Relaxed structures: Pc Ag2ZnSiO4(010) on Fdd2 PtF4(110)

1 cell of Ag2ZnSiO4(010) on 1 of PtF4(110), with [100] along [001]; the film is strained by +2.2% and −4.2% in the plane and +1.7% along its normal. The learned potential PET-MAD placed the film on the substrate, for up to three pairs of terminations. DFT then relaxed up to 6 Å on each side of the interface, with the rest of the substrate held and the rest of the film rigid, and the same atoms of each slab alone.

The interface (20 Ag, 48 F, 40 O, 12 Pt, 10 Si and 10 Zn atoms), relaxed in r2SCAN+rVV10:
140
Lattice="5.5336 0 0 0 6.659 0 0 0 60.48" pbc="T T F"
F 4.124 5.756 6.597
F 3.239 2.821 6.663
F 2.69 0.705 8.211
F 5.425 0.717 8.276
Pt 2.769 2.653 8.433
Pt 4.165 5.995 8.452
F 2.699 4.604 8.635
F 5.442 4.63 8.644
F 3.844 2.447 9.975
F 1.382 2.502 9.98
F 1.272 6.308 10.538
F 4.096 6.281 10.464
F 5.444 4.179 11.622
F 2.651 4.175 11.684
Pt 1.387 2.809 11.904
Pt 5.514 6.125 11.886
F 5.441 1.418 12.113
F 2.66 1.461 12.192
F 1.246 5.939 13.276
F 4.031 5.945 13.284
F 1.265 3.153 13.84
F 4.013 3.159 13.849
F 2.648 0.995 14.968
F 5.396 0.986 14.962
Pt 2.737 2.948 15.226
Pt 4.121 6.277 15.226
F 2.648 4.901 15.484
F 5.396 4.91 15.489
F 1.265 2.743 16.611
F 4.013 2.737 16.603
F 1.246 6.616 17.176
F 4.031 6.61 17.167
F 2.629 4.443 18.289
F 5.415 4.452 18.295
Pt 1.354 3.075 18.553
Pt 5.504 6.405 18.553
F 2.629 1.707 18.817
F 5.415 1.698 18.811
F 1.246 6.193 19.93
F 4.031 6.199 19.939
F 1.265 3.408 20.494
F 4.013 3.413 20.503
F 2.636 1.222 21.601
F 5.335 1.208 21.599
Pt 2.728 3.168 21.848
Pt 4.088 6.495 21.891
F 2.629 5.108 22.13
F 5.351 5.129 22.15
F 1.21 2.944 23.151
F 3.975 2.938 23.238
F 1.012 0.267 23.778
F 3.927 0.092 23.871
F 2.554 4.666 24.896
F 5.307 4.677 24.969
Pt 1.266 3.309 25.074
Pt 5.397 6.634 25.27
F 5.337 1.939 25.447
F 2.609 2.033 25.443
F 1.304 6.606 26.515
F 1.279 3.664 26.957
O 4.347 6.252 26.998
Ag 4.117 4.085 27.729
O 4.985 1.98 28.201
Zn 1.346 2.06 28.312
Si 4.211 0.552 28.352
Ag 1.27 5.449 28.601
O 2.633 0.725 28.682
O 2.268 3.495 29.264
O 4.911 6.466 29.663
Si 1.97 3.689 30.846
Ag 1.916 0.364 30.979
Ag 4.841 1.77 31.13
O 0.376 3.84 31.136
Zn 4.705 5.331 31.279
O 2.792 5 31.366
O 2.536 2.394 31.673
O 5.056 5.818 33.184
O 5.458 1.728 33.539
Zn 1.832 2.074 33.458
Ag 1.818 5.419 33.488
O 3.029 0.675 34.016
Si 4.633 0.44 34.111
Ag 4.615 3.776 34.099
O 2.316 3.493 34.69
O 5.083 0.165 35.656
Ag 1.848 0.448 36.246
Si 1.865 3.77 36.234
O 0.261 4.005 36.328
O 2.691 5.058 36.803
Ag 4.582 2.091 36.858
Zn 4.599 5.403 36.888
O 2.288 2.491 37.162
O 5.056 5.818 38.736
Zn 1.832 2.074 39.01
Ag 1.818 5.419 39.04
O 5.458 1.728 39.09
O 3.029 0.675 39.568
Si 4.633 0.44 39.662
Ag 4.615 3.776 39.65
O 2.316 3.493 40.241
O 5.083 0.165 41.207
Ag 1.848 0.448 41.797
Si 1.865 3.77 41.785
O 0.261 4.005 41.88
Ag 4.582 2.091 42.41
O 2.691 5.058 42.355
Zn 4.599 5.403 42.44
O 2.288 2.491 42.713
O 5.056 5.818 44.288
O 5.458 1.728 44.642
Zn 1.832 2.074 44.561
Ag 1.818 5.419 44.591
O 3.029 0.675 45.119
Si 4.633 0.44 45.214
Ag 4.615 3.776 45.202
O 2.316 3.493 45.793
O 5.083 0.165 46.759
Ag 1.848 0.448 47.349
Si 1.865 3.77 47.337
O 0.261 4.005 47.431
O 2.691 5.058 47.907
Ag 4.582 2.091 47.961
Zn 4.599 5.403 47.992
O 2.288 2.491 48.265
O 5.036 5.785 49.848
Zn 1.866 2.128 50.15
Ag 1.826 5.531 50.127
O 5.493 1.751 50.161
O 3.071 0.724 50.65
Si 4.664 0.463 50.725
Ag 4.476 3.731 50.709
O 2.179 3.601 51.37
O 5.159 0.181 52.266
Si 1.819 3.808 52.975
Zn 4.427 5.292 53.09
O 0.204 3.973 53.169
Ag 1.892 0.581 53.295
Ag 4.459 2.058 53.35
O 2.6 5.179 53.432
O 2.345 2.578 53.865

The slab of Fdd2 PtF4(110) alone (48 F and 12 Pt atoms), relaxed in r2SCAN+rVV10:
60
Lattice="5.5336 0 0 0 6.659 0 0 0 33.6" pbc="T T F"
F 4.124 5.756 6.516
F 3.239 2.821 6.582
F 2.69 0.705 8.13
F 5.425 0.717 8.195
Pt 2.769 2.653 8.352
Pt 4.165 5.995 8.371
F 2.699 4.604 8.554
F 5.442 4.63 8.563
F 3.844 2.447 9.894
F 1.382 2.502 9.899
F 4.096 6.281 10.383
F 1.272 6.308 10.457
F 5.444 4.179 11.541
F 2.651 4.175 11.603
Pt 1.387 2.809 11.823
Pt 5.514 6.125 11.805
F 5.441 1.418 12.032
F 2.66 1.461 12.111
F 1.246 5.939 13.195
F 4.031 5.945 13.203
F 1.265 3.153 13.759
F 4.013 3.159 13.768
F 2.648 0.995 14.887
F 5.396 0.986 14.881
Pt 2.737 2.948 15.145
Pt 4.121 6.277 15.145
F 2.648 4.901 15.403
F 5.396 4.91 15.409
F 1.265 2.743 16.53
F 4.013 2.737 16.522
F 1.246 6.616 17.095
F 4.031 6.61 17.086
F 2.629 4.443 18.208
F 5.415 4.452 18.214
Pt 1.354 3.075 18.472
Pt 5.504 6.405 18.472
F 2.629 1.707 18.736
F 5.415 1.698 18.73
F 1.246 6.193 19.849
F 4.031 6.199 19.858
F 1.265 3.408 20.413
F 4.013 3.413 20.422
F 5.397 1.228 21.516
F 2.664 1.259 21.557
Pt 2.739 3.209 21.796
Pt 4.131 6.53 21.786
F 5.406 5.18 22.045
F 2.667 5.155 22.069
F 1.292 3.009 23.175
F 4.011 3.009 23.161
F 4.057 0.176 23.727
F 1.085 0.252 23.698
F 5.397 4.72 24.948
F 2.573 4.731 24.997
Pt 5.498 0.009 25.157
Pt 1.326 3.332 25.177
F 2.578 1.949 25.402
F 5.395 1.951 25.417
F 0.9 6.501 26.744
F 1.24 3.596 27.033

The strained slab of Pc Ag2ZnSiO4(010) alone (20 Ag, 40 O, 10 Si and 10 Zn atoms), relaxed in r2SCAN+rVV10:
80
Lattice="5.5336 0 0 0 6.659 0 0 0 40.32" pbc="T T F"
O 5.036 5.867 7.038
O 5.318 1.806 7.442
Ag 1.634 5.387 7.537
Ag 4.648 3.869 7.628
O 2.915 0.623 7.729
Zn 1.606 1.935 7.799
Si 4.527 0.45 7.922
O 2.333 3.489 8.61
O 4.889 0.259 9.525
Ag 1.65 0.369 10.178
Si 1.858 3.765 10.157
O 0.264 4.031 10.236
O 2.679 5.059 10.72
Zn 4.585 5.436 10.738
Ag 4.56 2.194 10.761
O 2.234 2.427 11.031
O 5.016 5.802 12.621
Zn 1.792 2.058 12.894
Ag 1.778 5.404 12.924
O 5.419 1.712 12.975
Si 4.593 0.424 13.547
O 2.989 0.659 13.452
Ag 4.575 3.76 13.535
O 2.276 3.478 14.126
O 5.043 0.149 15.092
Ag 1.808 0.432 15.682
Si 1.825 3.754 15.67
O 0.222 3.989 15.764
O 2.651 5.042 16.24
Ag 4.543 2.075 16.294
Zn 4.559 5.387 16.325
O 2.248 2.475 16.598
O 5.016 5.802 18.172
Zn 1.792 2.058 18.446
O 5.419 1.712 18.527
Ag 1.778 5.404 18.476
O 2.989 0.659 19.004
Si 4.593 0.424 19.099
Ag 4.575 3.76 19.086
O 2.276 3.478 19.677
O 5.043 0.149 20.644
Ag 1.808 0.432 21.234
Si 1.825 3.754 21.222
O 0.222 3.989 21.316
Ag 4.543 2.075 21.846
O 2.651 5.042 21.791
Zn 4.559 5.387 21.876
O 2.248 2.475 22.15
O 5.016 5.802 23.724
Zn 1.792 2.058 23.998
Ag 1.778 5.404 24.028
O 5.419 1.712 24.078
O 2.989 0.659 24.555
Ag 4.575 3.76 24.638
Si 4.593 0.424 24.65
O 2.276 3.478 25.229
O 5.043 0.149 26.195
Ag 1.808 0.432 26.785
Si 1.825 3.754 26.773
O 0.222 3.989 26.868
O 2.651 5.042 27.343
Ag 4.543 2.075 27.398
Zn 4.559 5.387 27.428
O 2.248 2.475 27.701
O 4.996 5.77 29.285
O 5.453 1.735 29.597
Zn 1.826 2.112 29.586
Ag 1.786 5.515 29.563
O 3.032 0.708 30.086
Ag 4.437 3.715 30.145
Si 4.624 0.448 30.161
O 2.139 3.585 30.806
O 5.12 0.165 31.703
Si 1.779 3.792 32.412
Zn 4.388 5.276 32.526
O 0.164 3.957 32.606
Ag 1.852 0.565 32.731
Ag 4.42 2.043 32.786
O 2.561 5.163 32.868
O 2.305 2.562 33.301
